Relaxed crystal structures

AgGe2SbTe4 (Cmmm), relaxed in r2SCAN+rVV10:
{"group": "Cmmm", "cell": {"a": 11.998, "b": 8.453, "c": 4.261}, "sites": [["Ag", "2a", 0, 0, 0], ["Sb", "2b", 0.5, 0, 0], ["Ge", "4f", 0.25, 0.25, 0.5], ["Te", "4g", 0.2452, 0, 0], ["Te", "4j", 0, 0.2414, 0.5]]}

AgSn2SbTe4 (Cmmm), relaxed in r2SCAN+rVV10:
{"group": "Cmmm", "cell": {"a": 12.355, "b": 8.737, "c": 4.393}, "sites": [["Ag", "2a", 0, 0, 0], ["Sb", "2b", 0.5, 0, 0], ["Sn", "4f", 0.25, 0.25, 0.5], ["Te", "4g", 0.2451, 0, 0], ["Te", "4j", 0, 0.2447, 0.5]]}

AuGe2SbTe4 (Cmmm), relaxed in r2SCAN+rVV10:
{"group": "Cmmm", "cell": {"a": 12.058, "b": 8.37, "c": 4.213}, "sites": [["Au", "2a", 0, 0, 0], ["Sb", "2b", 0.5, 0, 0], ["Ge", "4f", 0.25, 0.25, 0.5], ["Te", "4g", 0.2466, 0, 0], ["Te", "4j", 0, 0.234, 0.5]]}

AgSb5Te4 (R-3m), relaxed in r2SCAN+rVV10:
{"group": "R-3m", "cell": {"a": 4.392, "c": 52.365}, "sites": [["Ag", "3a", 0, 0, 0], ["Te", "6c", 0, 0, 0.6966], ["Sb", "6c", 0, 0, 0.3974], ["Te", "6c", 0, 0, 0.098], ["Sb", "6c", 0, 0, 0.8013], ["Sb", "3b", 0, 0, 0.5]]}

AgSnSb3Te3 (R3m), relaxed in r2SCAN+rVV10:
{"group": "R3m", "cell": {"a": 4.36, "c": 42.2}, "sites": [["Ag", "3a", 0, 0, 0], ["Te", "3a", 0, 0, 0.3729], ["Sb", "3a", 0, 0, 0.7486], ["Te", "3a", 0, 0, 0.1248], ["Sn", "3a", 0, 0, 0.5054], ["Sb", "3a", 0, 0, 0.8792], ["Sb", "3a", 0, 0, 0.2532], ["Te", "3a", 0, 0, 0.6306]]}

AgSnSb3Te3 (R3m), relaxed in LDA:
{"group": "R3m", "cell": {"a": 4.296, "c": 41.431}, "sites": [["Ag", "3a", 0, 0, 0], ["Te", "3a", 0, 0, 0.3713], ["Sb", "3a", 0, 0, 0.7478], ["Te", "3a", 0, 0, 0.1248], ["Sn", "3a", 0, 0, 0.5046], ["Sb", "3a", 0, 0, 0.8795], ["Sb", "3a", 0, 0, 0.2536], ["Te", "3a", 0, 0, 0.632]]}

AgGe2SbTe4 (R-3m), relaxed in r2SCAN+rVV10:
{"group": "R-3m", "cell": {"a": 4.225, "c": 42.236}, "sites": [["Ag", "3a", 0, 0, 0], ["Te", "6c", 0, 0, 0.3745], ["Ge", "6c", 0, 0, 0.7447], ["Te", "6c", 0, 0, 0.1225], ["Sb", "3b", 0, 0, 0.5]]}

HgGe3Te4 (Pm-3m), relaxed in r2SCAN+rVV10:
{"group": "Pm-3m", "cell": {"a": 5.965}, "sites": [["Hg", "1a", 0, 0, 0], ["Ge", "3c", 0, 0.5, 0.5], ["Te", "1b", 0.5, 0.5, 0.5], ["Te", "3d", 0.5, 0, 0]]}

AgGe2SbTe4 (P4/mmm), relaxed in r2SCAN+rVV10:
{"group": "P4/mmm", "cell": {"a": 5.995, "c": 6.001}, "sites": [["Ag", "1a", 0, 0, 0], ["Sb", "1c", 0.5, 0.5, 0], ["Ge", "2e", 0, 0.5, 0.5], ["Te", "2f", 0, 0.5, 0], ["Te", "1b", 0, 0, 0.5], ["Te", "1d", 0.5, 0.5, 0.5]]}
